Relaxed surfaces of Mg2TeSe (R3m)

Miller indices refer to the conventional cell with roughly a = 4.4 Å, c = 21.7 Å. A slab's termination, or an adsorbate's site, needn't be the most stable one. Unless it was free, the lattice is the bulk crystal's, which may come from another functional.

A (11-20) slab (14 Mg, 7 Se and 7 Te atoms), relaxed in r2SCAN+rVV10:
28
Lattice="7.5654 0 0 2.5218 7.1566 0 0 0 27.4237" pbc="T T F"
Te 5.13 6.163 6.757
Se 7.549 2.598 7.278
Mg 0.269 0.14 7.486
Mg 5.325 3.641 7.789
Mg 6.218 7.121 9.116
Te 8.757 6.059 9.294
Se 3.717 2.529 9.446
Mg 1.208 3.278 9.397
Te 5.016 6.072 11.428
Mg 10.023 7.11 11.511
Se 7.499 2.524 11.569
Mg 4.989 3.271 11.6
Se 3.701 2.5 13.712
Mg 1.199 3.267 13.712
Te 8.775 6.05 13.712
Mg 6.223 7.079 13.712
Mg 4.989 3.271 15.823
Se 7.499 2.524 15.854
Mg 10.023 7.11 15.912
Te 5.016 6.072 15.996
Se 3.717 2.529 17.978
Mg 1.208 3.278 18.027
Te 8.757 6.059 18.13
Mg 6.218 7.121 18.308
Mg 5.325 3.641 19.635
Mg 0.269 0.14 19.938
Se 7.549 2.598 20.145
Te 5.13 6.163 20.667

A (01-18) slab (14 Mg, 7 Se and 7 Te atoms), relaxed in r2SCAN+rVV10 with the first 12 atoms held:
28
Lattice="4.3679 0 0 0 12.3681 0 0 0 27.674" pbc="T T F"
Mg 0 12.26 11.538
Te 2.184 4.587 11.618
Se 2.184 10.804 11.664
Mg 0 6.233 11.759
Mg 2.184 9.175 13.726
Te 0 1.502 13.807
Mg 2.184 3.148 13.948
Se 0 7.719 13.853
Mg 0 6.09 15.915
Se 2.184 4.633 16.042
Te 2.184 10.785 15.996
Mg 0 0.063 16.136
Te 2.184 10.784 6.973
Se 2.184 4.353 7.297
Mg 0 12.17 7.657
Mg 0 5.507 7.822
Mg 2.184 2.906 9.379
Te 0 7.747 9.426
Mg 2.184 9.452 9.414
Se 0 1.499 9.522
Se 0 1.655 18.119
Mg 2.184 3.07 18.165
Te 0 7.661 18.263
Mg 2.184 9.376 18.411
Mg 0 12.144 19.837
Mg 0 5.618 20.067
Se 2.184 11.007 20.363
Te 2.184 4.191 20.705

A (01-15) slab (10 Mg, 5 Se and 5 Te atoms), relaxed in r2SCAN+rVV10 with the first 8 atoms held:
20
Lattice="4.3679 0 0 2.1839 9.5375 0 0 0 27.3708" pbc="T T F"
Mg 4.368 0.824 11.238
Se 4.368 8.973 11.696
Mg 2.184 4.546 12.837
Te 4.368 2.913 13.078
Mg 4.368 7.862 14.077
Se 2.184 6.473 14.534
Mg 4.368 2.046 15.675
Te 2.184 0.412 15.916
Te 4.368 7.835 7.068
Mg 2.184 9.292 7.477
Se 4.368 1.905 8.818
Mg 2.184 3.133 9.261
Mg 4.368 7.226 9.82
Te 2.184 5.604 10.215
Se 4.368 4.121 17.13
Mg 2.184 5.567 17.081
Mg 4.368 9.006 18.709
Te 2.184 7.376 19.083
Mg 4.368 2.663 19.264
Se 2.184 1.698 19.978
